Relaxed structures: I-4 ZnIn2Se4(100) on Fm-3m MgO(100)

1 cell of ZnIn2Se4(100) on 8 of MgO(100), with [010] along [011]; the film is strained by +3.8% and +2.5% in the plane and −3.5% along its normal. The learned potential PET-MAD placed the film on the substrate, for up to three pairs of terminations. DFT then relaxed up to 6 Å on each side of the interface, with the rest of the substrate held and the rest of the film rigid, and the same atoms of each slab alone.

The interface (16 In, 72 Mg, 72 O, 32 Se and 8 Zn atoms), relaxed in r2SCAN+rVV10:
200
Lattice="5.9181 0 0 0 11.8363 0 0 0 56" pbc="T T F"
Mg 2.956 0 6.949
Mg 5.915 0 6.949
O 1.477 1.479 6.933
O 4.436 1.479 6.933
Mg 2.956 2.959 6.949
Mg 5.915 2.959 6.949
O 1.477 4.438 6.933
O 4.436 4.438 6.933
Mg 2.956 5.918 6.949
Mg 5.915 5.918 6.949
O 1.477 7.397 6.933
O 4.436 7.397 6.933
Mg 2.956 8.877 6.949
Mg 5.915 8.877 6.949
O 1.477 10.357 6.933
O 4.436 10.357 6.933
Mg 1.477 1.479 9.037
Mg 4.436 1.479 9.037
Mg 1.477 4.439 9.037
Mg 4.436 4.439 9.037
Mg 1.477 7.397 9.037
Mg 4.436 7.397 9.037
Mg 1.477 10.357 9.037
Mg 4.436 10.357 9.037
O 2.956 0 9.056
O 5.915 0 9.056
O 2.956 2.959 9.056
O 5.915 2.959 9.056
O 2.956 5.918 9.056
O 5.915 5.918 9.056
O 2.956 8.877 9.056
O 5.915 8.877 9.056
Mg 2.957 0 11.132
Mg 5.916 0 11.132
O 1.478 1.479 11.149
O 4.437 1.479 11.149
Mg 2.957 2.959 11.132
Mg 5.916 2.959 11.132
O 1.478 4.438 11.149
O 4.437 4.438 11.149
Mg 2.957 5.918 11.132
Mg 5.916 5.918 11.132
O 1.478 7.397 11.149
O 4.437 7.397 11.149
Mg 2.957 8.877 11.132
Mg 5.916 8.877 11.132
O 1.478 10.356 11.149
O 4.437 10.356 11.149
O 0 0 13.232
O 2.959 0 13.232
Mg 1.48 1.48 13.232
Mg 4.439 1.48 13.232
O 0 2.959 13.232
O 2.959 2.959 13.232
Mg 1.48 4.439 13.232
Mg 4.439 4.439 13.232
O 0 5.918 13.232
O 2.959 5.918 13.232
Mg 1.48 7.398 13.232
Mg 4.439 7.398 13.232
O 0 8.877 13.232
O 2.959 8.877 13.232
Mg 1.48 10.357 13.232
Mg 4.439 10.357 13.232
Mg 0 0 15.324
Mg 2.959 0 15.324
O 1.48 1.48 15.324
O 4.439 1.48 15.324
Mg 0 2.959 15.324
Mg 2.959 2.959 15.324
O 1.48 4.439 15.324
O 4.439 4.439 15.324
Mg 0 5.918 15.324
Mg 2.959 5.918 15.324
O 1.48 7.398 15.324
O 4.439 7.398 15.324
Mg 0 8.877 15.324
Mg 2.959 8.877 15.324
O 1.48 10.357 15.324
O 4.439 10.357 15.324
O 0 0 17.417
O 2.959 0 17.417
Mg 1.48 1.48 17.417
Mg 4.439 1.48 17.417
O 0 2.959 17.417
O 2.959 2.959 17.417
Mg 1.48 4.439 17.417
Mg 4.439 4.439 17.417
O 0 5.918 17.417
O 2.959 5.918 17.417
Mg 1.48 7.398 17.417
Mg 4.439 7.398 17.417
O 0 8.877 17.417
O 2.959 8.877 17.417
Mg 1.48 10.357 17.417
Mg 4.439 10.357 17.417
Mg 0.001 -0.001 19.516
Mg 2.96 -0.001 19.516
O 1.481 1.479 19.516
O 4.44 1.478 19.516
Mg 0.001 2.959 19.517
Mg 2.961 2.959 19.516
O 1.481 4.439 19.515
O 4.44 4.438 19.516
Mg 0.001 5.919 19.517
Mg 2.961 5.919 19.517
O 1.481 7.398 19.517
O 4.44 7.399 19.516
Mg 0.001 8.877 19.516
Mg 2.96 8.877 19.517
O 1.481 10.357 19.516
O 4.44 10.357 19.517
Mg 1.482 1.48 21.619
Mg 4.442 1.48 21.619
O 0.002 2.956 21.612
O 2.964 2.957 21.61
Mg 1.484 4.441 21.619
Mg 4.441 4.44 21.621
O 0.001 5.919 21.61
O 2.965 5.92 21.614
Mg 1.483 7.396 21.621
Mg 4.441 7.396 21.622
O 0.004 8.881 21.612
O 2.961 8.88 21.615
Mg 1.482 10.355 21.621
Mg 4.441 10.356 21.62
O 0.004 11.835 21.615
O 2.96 11.834 21.613
Mg 0.001 0.001 23.7
O 1.487 1.474 23.747
O 4.439 1.477 23.729
Mg 0.014 2.964 23.703
Mg 2.96 2.962 23.695
O 1.485 4.437 23.703
Mg 0.008 5.917 23.7
Mg 2.961 5.92 23.721
O 1.478 7.405 23.738
O 4.449 7.402 23.727
Mg 0.001 8.876 23.696
Mg 2.965 8.873 23.706
O 4.442 10.358 23.748
Mg 2.964 11.834 23.696
O 4.443 4.436 23.752
O 1.482 10.357 23.752
Se 5.628 2.843 26.633
Se 2.68 6.052 26.663
In 4.291 4.605 27.907
Zn 1.677 6.997 28.527
In 1.044 2.077 28.589
Se 2.87 8.966 29.346
Se 5.705 11.804 29.459
Se 5.857 5.848 29.688
Se 2.988 3.117 29.806
Zn 4.343 1.424 30.952
In 4.327 7.495 30.962
In 1.388 10.386 30.968
Se 5.857 3.017 32.134
Se 2.701 5.912 32.264
Se 3.023 11.823 32.414
Se 5.781 8.956 32.539
In 1.382 1.539 33.716
In 4.344 4.468 33.714
Zn 1.384 7.405 33.716
Se 2.906 8.956 34.888
Se 5.661 11.82 35.014
Se 0.064 5.904 35.166
Se 2.822 3.038 35.291
Zn 4.343 1.487 36.467
In 4.341 7.457 36.467
In 1.385 10.386 36.465
Se 5.866 3.038 37.639
Se 2.702 5.902 37.766
Se 3.023 11.823 37.918
Se 5.781 8.956 38.042
In 1.382 1.539 39.219
In 4.344 4.468 39.217
Zn 1.384 7.405 39.219
Se 2.906 8.956 40.391
Se 5.661 11.82 40.517
Se 0.064 5.904 40.67
Se 2.822 3.038 40.794
Zn 4.343 1.487 41.971
In 4.341 7.457 41.971
In 1.385 10.386 41.969
Se 5.866 3.038 43.143
Se 2.702 5.902 43.269
Se 3.023 11.823 43.421
Se 5.781 8.956 43.546
In 1.386 1.564 44.722
In 4.331 4.46 44.72
Zn 1.386 7.363 44.712
Se 2.744 9.017 45.911
Se 5.764 11.774 46.015
Se 0.036 5.9 46.209
Se 2.853 3.029 46.331
In 4.717 7.989 47.117
Zn 4.004 1.046 47.204
In 1.417 10.509 47.769
Se 2.987 0.126 49.07
Se 5.882 8.876 49.122

The strained slab of I-4 ZnIn2Se4(100) alone (16 In, 32 Se and 8 Zn atoms), relaxed in r2SCAN+rVV10:
56
Lattice="5.9181 0 0 0 11.8363 0 0 0 35.84" pbc="T T F"
Se 5.772 2.94 6.646
Se 2.751 6.048 6.69
In 4.319 4.583 7.967
Zn 1.724 6.925 8.571
In 1.03 2.075 8.654
Se 2.872 8.929 9.429
Se 5.711 11.804 9.545
Se 5.878 5.826 9.759
Se 3.003 3.095 9.85
Zn 4.344 1.42 11.036
In 4.348 7.472 11.034
In 1.401 10.366 11.042
Se 5.865 3.006 12.214
Se 2.715 5.899 12.344
Se 3.03 11.81 12.493
Se 5.789 8.943 12.617
In 1.39 1.526 13.794
In 4.351 4.455 13.792
Zn 1.392 7.393 13.794
Se 2.914 8.943 14.966
Se 5.668 11.808 15.092
Se 0.071 5.892 15.245
Se 2.83 3.025 15.369
Zn 4.351 1.475 16.546
In 4.349 7.445 16.546
In 1.392 10.373 16.544
Se 5.873 3.025 17.718
Se 2.709 5.89 17.844
Se 3.03 11.81 17.996
Se 5.789 8.943 18.121
In 1.39 1.526 19.297
In 4.351 4.455 19.295
Zn 1.392 7.393 19.297
Se 2.914 8.943 20.469
Se 5.668 11.808 20.596
Se 0.071 5.892 20.748
Se 2.83 3.025 20.872
Zn 4.351 1.475 22.049
In 4.349 7.445 22.049
In 1.392 10.373 22.047
Se 5.873 3.025 23.221
Se 2.709 5.89 23.347
Se 3.03 11.81 23.5
Se 5.789 8.943 23.624
In 1.394 1.552 24.8
In 4.338 4.447 24.798
Zn 1.394 7.35 24.791
Se 2.752 9.004 25.989
Se 5.772 11.761 26.093
Se 0.044 5.888 26.287
Se 2.861 3.016 26.409
In 4.724 7.977 27.195
Zn 4.012 1.033 27.282
In 1.425 10.496 27.847
Se 2.994 0.114 29.148
Se 5.89 8.864 29.201
